Relaxed structures from a DFT study of these cases:
- W on Ga's site with added H near the interface of amorphous HfO2 on amorphous InGaZnO4
- W on Ga's site near the interface of amorphous HfO2 on amorphous InGaZnO4

They can include metastable forms and reference structures, such as a clean host or a free molecule. Learned potentials proposed many of the starting structures, and made any amorphous part.

A periodic cell (Ga19Hf40In20O160WZn20, charge +1), relaxed in HSE06:
260
Lattice="11 0 0 0 11 0 0 0 26.3517" pbc="T T T"
O 7.837 1.09 0.077
O 6.007 8.411 0.103
In 1.688 9.326 0.238
O 4.341 5.727 0.414
O 5.169 0.086 0.467
Ga 0.803 4.333 0.721
O 3.401 8.294 0.658
In 9.524 2.12 0.925
O 10.32 5.582 0.859
Zn 5.231 2.022 1.016
O 0.177 7.956 1.128
O 7.603 9.783 1.52
Zn 6.944 7.484 1.569
O 7.147 5.407 1.682
In 4.837 9.565 1.816
In 1.862 1.035 1.915
In 9.668 9.556 1.865
O 0.735 10.28 1.857
O 0.72 2.832 1.982
O 1.811 5.372 1.958
Zn 7.255 0.578 2.126
O 3.622 2.153 2.189
Ga 8.961 5.486 2.223
In 3.604 6.614 2.164
O 8.752 7.437 2.278
O 6.558 2.381 2.449
Ga 0.631 6.77 2.475
O 9.257 0.812 2.635
O 9.191 3.637 2.653
O 5.322 7.733 2.762
O 3.203 10.447 2.809
Zn 2.928 3.792 2.856
Zn 6.193 4.207 2.934
O 1.982 7.81 3.123
O 5.831 10.806 3.447
O 4.491 4.902 3.466
O 10.436 5.905 3.608
Ga 1.657 9.606 3.562
Zn 4.247 0.948 3.689
In 0.078 3.831 3.793
Zn 8.123 2.446 3.903
O 10.255 9.271 3.918
O 1.21 0.576 4.083
O 1.981 3.995 4.543
O 7.654 5.941 4.496
In 9.072 7.583 4.486
In 10.171 0.332 4.583
In 5.779 7.129 4.706
Ga 6.783 10.329 4.917
O 3.691 6.837 5.001
O 7.24 8.598 4.997
O 6.757 3.29 5.092
O 8.127 0.65 5.203
O 10.194 2.562 5.159
O 3.775 1.676 5.399
O 2.058 9.403 5.43
In 3.63 4.819 5.5
Ga 7.267 4.837 5.93
In 2.026 0.609 6.046
Zn 5.455 2.131 6.098
Ga 3.024 8.025 6.181
O 5.686 5.695 6.361
O 9.946 7.459 6.391
O 5.991 0.034 6.455
O 10.978 10.73 6.481
Zn 0.378 8.771 6.668
O 4.718 8.542 6.815
Ga 10.658 2.952 6.903
Ga 7.78 0.911 7.076
O 0.163 4.678 7.197
O 8.382 4.915 7.398
O 1.806 7.381 7.38
O 3.297 4.285 7.473
Ga 9.895 6.003 7.453
O 1.043 1.878 7.603
Ga 4.853 10.171 7.615
O 6.542 2.196 7.727
O 3.099 10.777 7.69
O 9.218 2.113 7.758
Zn 5.659 7.093 7.762
O 8.478 10.461 7.941
Zn 1.778 5.526 7.99
In 10.365 0.307 8.42
O 0.623 9.478 8.845
Zn 2.158 2.447 9.008
In 7.875 3.439 8.952
O 6.972 7.638 9.044
Ga 4.315 4.493 9.064
O 4.418 6.381 9.052
O 10.443 6.472 9.194
Ga 2.345 10.011 9.175
Zn 5.572 1.522 9.387
O 5.358 10.577 9.351
O 4.004 2.666 9.607
O 6.145 4.526 9.614
In 7.752 9.408 9.655
O 2.376 5.244 9.929
O 3.644 8.835 9.861
Ga 0.117 8.077 9.977
Ga 3.192 6.973 10.346
O 10.228 0.804 10.395
O 7.069 2.112 10.447
O 9.346 3.799 10.41
O 2.559 0.168 10.574
In 6.334 6.386 10.578
Ga 9.723 5.584 10.669
O 9.536 8.532 10.702
O 1.518 2.643 10.863
O 1.583 7.735 11.031
In 8.289 0.508 11.238
W 4.508 9.938 11.219
Zn 0.764 0.45 11.504
Ga 1.748 4.364 11.499
O 8.173 6.081 11.476
O 4.995 0.607 11.724
In 3.414 1.998 11.672
O 4.557 6.69 11.665
O 5.937 9.07 11.754
Zn 6.802 3.242 11.94
O 0.097 5.182 11.863
O 3.564 4.086 12.128
In 9.964 3.16 12.375
O 3.37 9.423 12.525
O 0.449 9.841 12.646
In 9.361 8.583 12.748
O 8.149 2.068 12.857
Ga 4.017 5.614 13.047
Ga 1.574 8.358 12.955
O 0.048 1.571 13.116
O 6.295 4.581 13.127
O 8.593 10.535 13.112
O 2.936 1.079 13.507
O 1.387 3.913 13.511
Zn 7.959 5.779 13.482
O 2.44 6.667 13.524
O 10.944 7.443 13.458
O 7.84 7.654 13.716
O 9.55 4.563 13.936
Zn 6.392 8.794 13.887
Zn 10.56 10.854 14.017
Hf 0.481 5.661 14.145
Zn 3.414 10.322 14.422
Hf 1.562 2.152 14.457
Hf 7.756 0.894 14.596
O 4.455 5.612 14.845
O 4.757 8.492 14.9
O 5.922 2.147 14.972
O 2.038 8.891 14.966
Hf 5.875 4.211 15.158
O 6.626 10.352 15.167
O 9.322 10.973 15.525
O 0.928 0.372 15.635
Hf 3.256 7.239 15.636
O 7.422 5.271 15.744
O 8.629 2.377 15.762
O 0.214 2.921 15.841
O 10.314 6.003 15.819
O 2.925 2.745 15.859
O 1.777 5.685 15.889
Hf 9.317 4.265 16.1
O 4.171 10.841 16.159
Hf 4.632 1.723 16.557
Hf 10.251 1.3 16.727
Hf 5.622 9.318 16.694
Hf 1.064 9.649 16.813
O 5.29 3.793 17.007
O 7.271 8.124 17.032
O 10.564 8.227 17.126
O 4.511 7.669 17.302
O 2.084 7.855 17.293
Hf 0.518 6.418 17.432
Hf 1.827 3.478 17.45
O 10.899 4.334 17.651
O 8.449 4.663 17.907
Hf 7.069 6.114 17.871
O 10.471 10.608 17.904
O 5.843 1.406 18.081
Hf 8.905 8.857 18.15
O 2.294 10.304 18.208
O 1.016 1.921 18.373
O 9.328 2.002 18.373
O 3.447 2.432 18.352
O 2.079 5.247 18.588
O 7.896 10.518 18.6
O 5.138 9.802 18.68
Hf 3.403 8.558 18.998
Hf 5.281 3.314 19.12
O 5.852 5.301 19.117
O 8.178 7.196 19.146
Hf 9.835 3.796 19.331
O 10.56 6.141 19.334
Hf 2.524 0.892 19.618
Hf 9.568 0.44 19.714
Hf 6.223 0.223 19.803
O 1.548 7.881 19.787
O 9.866 9.072 19.988
O 6.839 2.622 20.197
O 4.529 1.308 20.387
Hf 1.325 5.848 20.381
O 8.591 4.801 20.495
O 0.493 0.249 20.583
O 4.155 7.545 20.578
O 2.94 10.001 20.581
O 0.428 4.048 20.694
O 9.685 2.231 20.808
O 4.274 3.958 20.775
Hf 9.204 6.688 20.911
O 8.009 0.217 20.993
Hf 0.674 9.207 21.093
O 2.256 2.078 21.302
O 5.925 9.903 21.505
Hf 4.504 5.807 21.713
Hf 7.496 3.638 21.784
O 0.053 7.057 21.784
Hf 0.374 2.26 21.883
O 7.894 7.844 21.877
O 2.424 5.962 22.046
O 6.419 5.329 22.146
Hf 4.097 2.382 22.284
Hf 4.086 9.297 22.254
Hf 7.838 9.792 22.429
O 2.003 8.739 22.604
O 10.034 9.602 22.577
O 3.975 0.274 22.837
O 8.82 5.552 22.846
O 6.104 2.519 22.909
O 4.972 7.438 23.09
O 4.048 4.329 23.215
O 8.662 2.884 23.281
O 0.575 0.827 23.453
O 0.356 3.405 23.535
Hf 7.186 6.742 23.549
Hf 1.433 7.022 23.489
O 8.461 0.104 24.052
O 7.182 8.768 24.124
O 3.21 2.152 24.28
Hf 9.625 4.413 24.369
Hf 10.35 10.435 24.402
O 3.903 9.316 24.499
O 6.074 0.342 24.565
Hf 7.261 2.025 24.591
O 0.002 6.043 24.589
O 2.873 6.391 24.72
O 5.815 5.858 24.837
Hf 4.081 0.285 24.871
O 0.557 8.64 24.905
Hf 1.157 2.071 25.004
Hf 3.924 4.365 25.185
O 8.424 6.385 25.234
Hf 4.518 7.459 25.301
O 8.147 3.651 25.593
O 5.486 3.092 25.757
Hf 7.221 10.051 25.797
O 10.767 0.793 25.929
O 10.667 3.314 25.936
Hf 10.084 7.278 25.888
O 9.257 9.258 25.912
O 2.186 3.707 26.003
O 2.345 0.402 26.119
Zn 6.753 4.852 26.231

A periodic cell (Ga19Hf40In20O160WZn20, charge +1), relaxed in HSE06:
260
Lattice="11 0 0 0 11 0 0 0 26.3517" pbc="T T T"
O 7.837 1.091 0.077
O 6.007 8.412 0.104
In 1.688 9.327 0.239
O 4.341 5.728 0.415
O 5.169 0.088 0.467
Ga 0.803 4.334 0.722
O 3.401 8.294 0.658
In 9.523 2.121 0.925
O 10.32 5.583 0.86
Zn 5.23 2.023 1.017
O 0.177 7.957 1.128
O 7.603 9.784 1.521
Zn 6.944 7.484 1.57
O 7.146 5.408 1.683
In 4.837 9.566 1.816
In 1.861 1.037 1.915
In 9.668 9.557 1.866
O 0.735 10.281 1.858
O 0.72 2.833 1.983
O 1.811 5.373 1.959
Zn 7.254 0.579 2.126
O 3.622 2.155 2.19
Ga 8.961 5.487 2.224
In 3.604 6.615 2.165
O 8.752 7.438 2.278
O 6.558 2.383 2.45
Ga 0.631 6.771 2.476
O 9.257 0.813 2.636
O 9.191 3.638 2.653
O 5.321 7.734 2.763
O 3.203 10.448 2.81
Zn 2.928 3.793 2.857
Zn 6.193 4.208 2.936
O 1.982 7.811 3.123
O 5.831 10.807 3.448
O 4.491 4.903 3.467
O 10.436 5.907 3.609
Ga 1.657 9.607 3.562
Zn 4.247 0.949 3.689
In 0.078 3.833 3.794
Zn 8.123 2.447 3.903
O 10.255 9.272 3.919
O 1.21 0.577 4.084
O 1.98 3.996 4.544
O 7.653 5.943 4.497
In 9.072 7.585 4.487
In 10.17 0.334 4.583
In 5.779 7.13 4.707
Ga 6.783 10.33 4.918
O 3.69 6.839 5.001
O 7.24 8.6 4.997
O 6.757 3.292 5.092
O 8.127 0.652 5.204
O 10.194 2.564 5.159
O 3.775 1.678 5.4
O 2.058 9.405 5.431
In 3.629 4.821 5.501
Ga 7.266 4.838 5.93
In 2.026 0.61 6.047
Zn 5.454 2.133 6.098
Ga 3.024 8.026 6.181
O 5.686 5.697 6.362
O 9.946 7.46 6.391
O 5.991 0.036 6.456
O 10.977 10.731 6.482
Zn 0.378 8.772 6.669
O 4.718 8.543 6.816
Ga 10.658 2.953 6.904
Ga 7.78 0.913 7.077
O 0.162 4.679 7.198
O 8.381 4.916 7.398
O 1.806 7.383 7.381
O 3.297 4.287 7.474
Ga 9.895 6.005 7.454
O 1.043 1.879 7.603
Ga 4.853 10.173 7.615
O 6.542 2.198 7.728
O 3.098 10.778 7.691
O 9.218 2.114 7.758
Zn 5.659 7.094 7.763
O 8.477 10.463 7.941
Zn 1.777 5.527 7.991
In 10.365 0.308 8.421
O 0.623 9.48 8.846
Zn 2.157 2.448 9.008
In 7.875 3.44 8.953
O 6.972 7.639 9.044
Ga 4.315 4.495 9.065
O 4.418 6.382 9.053
O 10.443 6.474 9.194
Ga 2.345 10.013 9.175
Zn 5.572 1.524 9.387
O 5.357 10.578 9.351
O 4.004 2.667 9.608
O 6.145 4.528 9.614
In 7.752 9.409 9.655
O 2.376 5.246 9.929
O 3.644 8.837 9.861
Ga 0.117 8.079 9.978
Ga 3.193 6.975 10.347
O 10.228 0.805 10.396
O 7.069 2.113 10.447
O 9.347 3.8 10.409
O 2.559 0.169 10.574
In 6.334 6.387 10.578
Ga 9.723 5.585 10.669
O 9.536 8.533 10.703
O 1.518 2.644 10.864
O 1.583 7.736 11.032
In 8.289 0.51 11.238
W 4.508 9.94 11.22
Zn 0.764 0.452 11.504
Ga 1.748 4.365 11.5
O 8.173 6.081 11.476
O 4.995 0.609 11.724
In 3.414 2 11.672
O 4.557 6.691 11.665
O 5.937 9.072 11.754
Zn 6.801 3.243 11.941
O 0.097 5.184 11.864
O 3.564 4.087 12.128
In 9.964 3.161 12.375
O 3.37 9.425 12.526
O 0.449 9.843 12.647
In 9.361 8.585 12.749
O 8.148 2.07 12.857
Ga 4.018 5.615 13.047
Ga 1.574 8.359 12.956
O 0.048 1.572 13.117
O 6.295 4.582 13.128
O 8.593 10.536 13.113
O 2.936 1.08 13.507
O 1.388 3.914 13.512
Zn 7.96 5.78 13.483
O 2.441 6.669 13.524
O 10.944 7.445 13.459
O 7.84 7.656 13.715
O 9.55 4.564 13.936
Zn 6.393 8.796 13.889
Zn 10.56 10.855 14.018
Hf 0.481 5.662 14.145
Zn 3.414 10.324 14.422
Hf 1.562 2.154 14.458
Hf 7.756 0.895 14.597
O 4.456 5.613 14.845
O 4.757 8.493 14.9
O 5.922 2.148 14.972
O 2.038 8.893 14.966
Hf 5.876 4.212 15.159
O 6.626 10.353 15.168
O 9.322 10.974 15.525
O 0.928 0.374 15.635
Hf 3.256 7.241 15.637
O 7.422 5.272 15.744
O 8.629 2.378 15.762
O 0.214 2.922 15.841
O 10.314 6.005 15.819
O 2.925 2.746 15.86
O 1.777 5.687 15.889
Hf 9.318 4.266 16.101
O 4.171 10.843 16.16
Hf 4.632 1.724 16.558
Hf 10.251 1.301 16.728
Hf 5.622 9.32 16.695
Hf 1.064 9.65 16.813
O 5.29 3.794 17.008
O 7.271 8.126 17.032
O 10.564 8.229 17.127
O 4.511 7.67 17.303
O 2.084 7.856 17.293
Hf 0.518 6.419 17.432
Hf 1.827 3.479 17.451
O 10.899 4.336 17.652
O 8.449 4.664 17.908
Hf 7.07 6.116 17.871
O 10.471 10.61 17.904
O 5.843 1.407 18.082
Hf 8.905 8.858 18.151
O 2.295 10.306 18.209
O 1.016 1.923 18.374
O 9.328 2.003 18.373
O 3.447 2.433 18.353
O 2.079 5.249 18.588
O 7.896 10.52 18.601
O 5.138 9.803 18.68
Hf 3.403 8.56 18.999
Hf 5.281 3.316 19.12
O 5.852 5.303 19.117
O 8.178 7.197 19.146
Hf 9.835 3.797 19.332
O 10.56 6.142 19.334
Hf 2.524 0.893 19.619
Hf 9.568 0.441 19.714
Hf 6.223 0.224 19.804
O 1.548 7.883 19.787
O 9.866 9.073 19.989
O 6.839 2.623 20.198
O 4.529 1.31 20.388
Hf 1.325 5.849 20.381
O 8.591 4.802 20.496
O 0.493 0.251 20.583
O 4.155 7.547 20.579
O 2.94 10.003 20.582
O 0.428 4.05 20.695
O 9.685 2.233 20.809
O 4.274 3.959 20.775
Hf 9.204 6.689 20.912
O 8.009 0.218 20.994
Hf 0.674 9.208 21.094
O 2.256 2.08 21.303
O 5.925 9.904 21.505
Hf 4.504 5.808 21.713
Hf 7.496 3.64 21.785
O 0.053 7.059 21.785
Hf 0.374 2.261 21.884
O 7.894 7.845 21.878
O 2.424 5.963 22.046
O 6.419 5.33 22.146
Hf 4.097 2.384 22.284
Hf 4.086 9.299 22.255
Hf 7.838 9.793 22.43
O 2.003 8.74 22.604
O 10.034 9.603 22.578
O 3.975 0.275 22.837
O 8.82 5.553 22.846
O 6.104 2.52 22.909
O 4.972 7.439 23.09
O 4.048 4.33 23.216
O 8.661 2.886 23.282
O 0.575 0.828 23.454
O 0.355 3.406 23.536
Hf 7.186 6.743 23.549
Hf 1.433 7.024 23.49
O 8.461 0.105 24.053
O 7.182 8.769 24.124
O 3.21 2.153 24.281
Hf 9.625 4.415 24.37
Hf 10.35 10.437 24.402
O 3.903 9.317 24.5
O 6.074 0.343 24.566
Hf 7.261 2.026 24.592
O 0.002 6.045 24.589
O 2.873 6.392 24.72
O 5.815 5.859 24.838
Hf 4.081 0.287 24.871
O 0.557 8.642 24.906
Hf 1.157 2.072 25.005
Hf 3.924 4.366 25.186
O 8.424 6.385 25.234
Hf 4.519 7.46 25.301
O 8.147 3.653 25.594
O 5.486 3.094 25.758
Hf 7.221 10.052 25.798
O 10.767 0.794 25.929
O 10.667 3.316 25.937
Hf 10.085 7.279 25.889
O 9.257 9.259 25.913
O 2.185 3.708 26.003
O 2.345 0.403 26.119
Zn 6.751 4.852 26.233

A periodic cell (Ga19Hf40In20O160WZn20, net moment 1 μB), relaxed in HSE06:
260
Lattice="11 0 0 0 11 0 0 0 26.3517" pbc="T T T"
O 7.815 1.048 0.082
O 5.955 8.413 0.088
In 1.655 9.323 0.218
O 4.271 5.75 0.425
O 5.158 0.079 0.458
Ga 0.842 4.318 0.746
O 3.36 8.303 0.685
O 10.309 5.55 0.842
In 9.47 2.129 0.917
Zn 5.246 2.011 1.021
O 0.157 7.954 1.112
Zn 6.962 7.5 1.536
O 7.577 9.746 1.526
O 7.152 5.4 1.689
In 4.822 9.559 1.815
O 0.739 10.281 1.847
In 1.871 1.028 1.939
In 9.663 9.574 1.855
O 0.791 2.855 2.037
O 1.803 5.39 1.967
Zn 7.256 0.554 2.133
O 3.645 2.136 2.197
Ga 8.962 5.478 2.24
In 3.595 6.613 2.218
O 8.767 7.432 2.271
O 6.589 2.377 2.44
Ga 0.617 6.777 2.462
O 9.265 0.779 2.603
O 9.201 3.619 2.663
O 5.335 7.731 2.752
O 3.198 10.437 2.831
Zn 2.906 3.761 2.868
Zn 6.173 4.2 2.896
O 1.952 7.813 3.135
O 4.478 4.879 3.442
O 5.829 10.807 3.436
O 10.433 5.901 3.602
Ga 1.629 9.606 3.569
Zn 4.245 0.935 3.71
In 0.084 3.838 3.82
Zn 8.096 2.465 3.922
O 10.27 9.281 3.908
O 1.201 0.575 4.087
O 7.668 5.957 4.491
In 9.088 7.592 4.481
In 10.162 0.342 4.587
O 1.986 4.019 4.561
In 5.801 7.171 4.71
O 3.701 6.849 4.94
Ga 6.786 10.351 4.911
O 7.269 8.629 4.981
O 6.726 3.308 5.097
O 8.122 0.68 5.194
O 10.202 2.562 5.173
O 3.756 1.678 5.401
O 2.042 9.403 5.433
In 3.657 4.836 5.486
Ga 7.263 4.853 5.921
In 2.012 0.609 6.058
Zn 5.416 2.149 6.14
Ga 3.023 8.015 6.144
O 5.693 5.734 6.342
O 5.972 0.053 6.424
O 9.955 7.455 6.385
O 10.955 10.733 6.485
Zn 0.382 8.768 6.686
O 4.726 8.541 6.756
Ga 10.665 2.942 6.925
Ga 7.755 0.927 7.083
O 0.164 4.673 7.202
O 1.819 7.352 7.342
O 3.337 4.289 7.443
O 8.382 4.92 7.385
Ga 9.899 6.003 7.455
O 1.049 1.87 7.617
Ga 4.847 10.166 7.589
O 6.526 2.204 7.739
O 3.091 10.769 7.685
O 9.214 2.112 7.76
Zn 5.644 7.112 7.77
Zn 1.802 5.499 7.974
O 8.427 10.474 7.958
In 10.323 0.282 8.434
O 0.593 9.455 8.817
In 7.877 3.456 8.945
Zn 2.171 2.354 9.05
O 4.409 6.365 9.03
O 6.967 7.644 9.043
Ga 4.328 4.478 9.058
O 10.421 6.475 9.197
Ga 2.321 9.981 9.159
O 5.434 10.516 9.287
Zn 5.596 1.471 9.47
O 4.018 2.659 9.584
O 6.155 4.543 9.633
In 7.625 9.45 9.695
O 3.598 8.814 9.816
O 2.375 5.231 9.917
Ga 0.075 8.084 9.986
Ga 3.186 6.982 10.315
O 10.248 0.801 10.406
O 7.137 2.137 10.426
O 9.372 3.797 10.403
O 2.548 0.152 10.555
In 6.336 6.414 10.589
Ga 9.731 5.578 10.677
O 9.505 8.553 10.718
O 1.544 2.614 10.898
O 1.548 7.7 11.014
W 4.452 9.966 11.203
In 8.305 0.508 11.257
Zn 0.78 0.446 11.525
Ga 1.763 4.35 11.488
O 8.18 6.072 11.484
O 5.08 0.695 11.576
O 4.545 6.68 11.647
In 3.466 1.991 11.684
O 5.954 9.113 11.813
Zn 6.821 3.25 11.915
O 0.106 5.16 11.876
O 3.577 4.084 12.124
In 9.967 3.156 12.381
O 3.317 9.332 12.556
O 0.453 9.838 12.664
In 9.374 8.579 12.765
O 8.154 2.072 12.871
Ga 1.612 8.358 12.904
Ga 4.003 5.621 13.036
O 0.052 1.577 13.149
O 6.33 4.566 13.131
O 8.659 10.555 13.145
O 2.956 1.081 13.51
O 1.416 3.914 13.526
Zn 7.976 5.794 13.488
O 2.442 6.655 13.54
O 10.973 7.439 13.461
Zn 6.362 8.82 13.739
O 7.853 7.665 13.751
O 9.561 4.557 13.959
Zn 10.565 10.849 14.042
Hf 0.485 5.653 14.142
Zn 3.423 10.302 14.366
Hf 1.585 2.157 14.461
Hf 7.777 0.889 14.601
O 4.461 5.585 14.832
O 4.769 8.454 14.884
O 5.939 2.135 14.991
O 2.064 8.887 15.019
Hf 5.885 4.192 15.134
O 6.615 10.358 15.099
O 0.928 0.368 15.638
Hf 3.269 7.215 15.63
O 9.311 10.951 15.591
O 7.421 5.271 15.743
O 8.66 2.378 15.774
O 10.321 5.99 15.834
O 2.942 2.733 15.889
O 0.248 2.926 15.867
O 1.787 5.662 15.895
Hf 9.317 4.268 16.137
O 4.189 10.855 16.132
Hf 4.658 1.732 16.593
Hf 5.613 9.31 16.587
Hf 10.275 1.304 16.747
Hf 1.117 9.645 16.796
O 7.303 8.193 16.902
O 5.324 3.785 17.005
O 10.617 8.243 17.068
O 4.569 7.612 17.285
O 2.129 7.831 17.314
Hf 0.543 6.413 17.415
Hf 1.823 3.461 17.471
O 10.868 4.298 17.706
Hf 7.007 6.171 17.767
O 8.409 4.719 17.942
O 10.481 10.604 17.93
Hf 8.918 8.93 17.99
O 5.882 1.421 18.128
O 2.345 10.285 18.208
O 1.062 1.852 18.343
O 9.34 2.017 18.39
O 3.476 2.436 18.381
O 2.074 5.244 18.595
O 5.15 9.755 18.64
O 7.909 10.538 18.577
O 5.814 5.387 19.037
O 8.146 7.288 18.998
Hf 3.423 8.526 18.987
Hf 5.361 3.378 19.139
O 10.576 6.182 19.267
Hf 9.732 3.848 19.386
Hf 2.556 0.897 19.591
Hf 9.542 0.468 19.715
Hf 6.191 0.114 19.766
O 1.563 7.889 19.789
O 9.851 8.985 19.945
O 7.003 2.965 20.178
O 4.638 1.333 20.416
Hf 1.283 5.835 20.377
O 0.482 0.251 20.57
O 4.132 7.551 20.61
O 2.952 10.008 20.581
O 0.432 4.022 20.656
O 8.74 5.004 20.692
Hf 9.226 6.98 20.695
O 9.695 2.233 20.823
O 4.284 3.979 20.775
O 7.96 0.217 20.967
Hf 0.708 9.221 21.076
O 2.291 2.056 21.282
O 5.915 9.836 21.488
Hf 4.431 5.812 21.743
O 0.012 7.083 21.749
Hf 0.403 2.226 21.86
Hf 7.533 3.808 21.909
O 7.925 7.818 21.946
O 6.348 5.438 22.102
O 2.35 5.956 22.06
Hf 4.133 2.384 22.28
Hf 4.067 9.289 22.271
Hf 7.824 9.8 22.438
O 10.014 9.632 22.528
O 1.976 8.737 22.598
O 4.007 0.265 22.831
O 6.127 2.591 22.923
O 4.919 7.447 23.144
O 4.011 4.324 23.231
O 8.518 5.332 23.212
O 8.702 2.776 23.319
O 0.6 0.802 23.446
O 0.401 3.365 23.532
Hf 1.35 7.03 23.497
Hf 7.091 6.765 23.598
O 8.448 0.087 24.047
O 7.133 8.806 24.111
O 3.225 2.123 24.27
Hf 9.701 4.245 24.393
Hf 10.338 10.431 24.387
O 6.071 0.334 24.548
O 10.853 6.051 24.532
O 3.834 9.321 24.523
Hf 7.249 2.006 24.605
O 2.779 6.421 24.727
Hf 4.085 0.278 24.877
O 5.734 5.803 24.853
O 0.516 8.633 24.887
Hf 1.202 2.02 25.021
Hf 3.975 4.34 25.212
Hf 4.431 7.447 25.344
O 8.216 6.595 25.454
O 5.501 3.046 25.741
O 8.214 3.58 25.685
Hf 7.204 10.034 25.8
O 10.757 0.767 25.907
Hf 10.008 7.264 25.912
O 9.249 9.287 25.921
O 10.735 3.255 25.985
O 2.219 3.684 26.014
O 2.34 0.412 26.123
Zn 6.927 4.97 26.177
